Relaxed structures: PbHfO3/KTa0.75Nb0.25O3 on PbHfO3(001)

Each layer is strained to the substrate's lattice, and an alloy is one ordered cell. In a superlattice, the layers' middles were held while the interfaces relaxed.

Bulk KTa0.75Nb0.25O3, strained in its (001) plane, started from a⁻a⁻c⁻ tilts (KTa0.75Nb0.25O3), relaxed in r2SCAN:
{"group": "P4/mmm", "cell": {"a": 5.814, "c": 7.903}, "sites": [["K", "4i", 0, 0.5, 0.2505], ["Nb", "1b", 0, 0, 0.5], ["O", "2g", 0, 0, 0.2502], ["O", "2h", 0.5, 0.5, 0.2497], ["O", "4j", 0.2498, 0.2498, 0], ["O", "4k", 0.2507, 0.2507, 0.5], ["Ta", "1a", 0, 0, 0], ["Ta", "1c", 0.5, 0.5, 0], ["Ta", "1d", 0.5, 0.5, 0.5]]}

A superlattice of the two layers (13 Hf, 11 K, 3 Nb, 72 O, 13 Pb and 8 Ta atoms), relaxed in r2SCAN:
120
Lattice="5.814 0 0 0 5.814 0 0.0001 0 48.4285" pbc="T T T"
Ta 5.761 0.05 0.017
O 4.396 1.382 0.033
O 4.42 4.358 -0.001
K 2.844 0.013 2.001
O 2.896 2.893 2.034
K 5.739 2.922 2.006
O 0.091 5.802 1.971
O 4.394 1.407 3.946
O 4.392 4.403 3.945
O 1.465 1.478 3.984
Nb 2.695 2.905 3.959
O 1.466 4.33 3.984
Ta 5.634 5.812 3.968
O 2.944 2.905 5.941
O 0.02 5.812 5.932
K 5.751 2.906 5.951
K 2.863 5.813 5.952
Ta 0 0 7.903
O 1.455 1.455 7.903
O 4.359 1.455 7.903
Ta 2.907 2.907 7.903
O 1.455 4.359 7.903
O 4.359 4.359 7.903
O 0 0 9.876
K 2.907 0 9.883
K 0 2.907 9.883
O 2.907 2.907 9.88
Ta 0 0 11.854
O 1.449 1.449 11.854
O 4.365 1.449 11.854
Nb 2.907 2.907 11.854
O 1.449 4.365 11.854
O 4.365 4.365 11.854
O 0 0 13.833
K 2.907 0 13.826
K 0 2.907 13.826
O 2.907 2.907 13.828
O 1.431 1.418 15.798
O 4.339 1.486 15.809
Ta 3.078 2.907 15.806
O 4.339 4.327 15.808
O 1.432 4.392 15.796
Ta 0.172 5.812 15.8
K 3.003 0.002 17.757
K 0.111 2.904 17.763
O 2.834 2.907 17.762
O 5.783 5.807 17.774
O 4.346 1.483 19.688
Nb 3.112 2.915 19.738
O 4.337 4.338 19.705
Ta 0.184 5.813 19.74
O 1.437 1.404 19.781
O 1.435 4.397 19.784
O 2.973 2.845 21.677
K 0.082 2.937 21.732
O 5.61 5.806 21.673
Pb 3.06 0.101 21.86
O 1.718 4.595 23.573
O 1.326 1.596 23.727
Hf 0.05 0.015 23.77
O 4.168 1.232 23.843
Hf 2.901 2.906 23.787
O 4.567 4.17 23.948
O 2.646 3.092 25.838
Pb 5.774 3.064 25.823
O 0.326 5.622 25.833
Pb 2.833 5.664 25.793
O 4.197 1.281 27.649
O 4.583 4.154 27.672
Hf 5.792 0.038 27.901
Hf 2.922 2.891 27.907
O 1.306 1.611 28.11
O 1.653 4.545 28.164
Pb 2.834 0.006 29.936
Pb 0.003 3.052 29.924
O 5.473 5.707 29.943
O 3.289 2.936 29.951
O 1.283 1.622 31.714
O 1.624 4.529 31.714
Hf 0 0 32
Hf 2.907 2.907 32
O 4.19 1.285 32.287
O 4.531 4.192 32.287
O 0.377 0.036 34.054
Pb 5.775 2.846 34.054
O 2.53 2.943 34.054
Pb 2.946 5.753 34.054
O 4.19 1.285 35.821
O 4.531 4.192 35.821
Hf 0 0 36.107
Hf 2.907 2.907 36.107
O 1.283 1.622 36.394
O 1.624 4.529 36.394
Pb 2.868 0.061 38.161
O 3.284 2.871 38.161
Pb 0.039 2.968 38.161
O 5.437 5.778 38.161
O 1.312 1.587 39.934
O 1.594 4.494 39.928
Hf 5.809 0.035 40.198
Hf 2.912 2.944 40.196
O 4.174 1.261 40.456
O 4.549 4.166 40.455
Pb 2.951 0.269 42.305
O 2.605 2.765 42.263
Pb 5.776 3.166 42.306
O 0.291 5.669 42.27
O 4.314 1.385 44.084
O 4.421 4.284 44.147
Hf 0.005 0.052 44.321
Hf 2.89 2.961 44.319
O 1.537 1.352 44.544
O 1.382 4.273 44.548
Pb 2.805 0.284 46.395
O 3.138 2.734 46.376
Pb 5.797 3.21 46.419
O 5.654 5.704 46.418
O 1.454 1.348 48.248
O 1.39 4.333 48.258
Hf 2.901 2.972 48.423
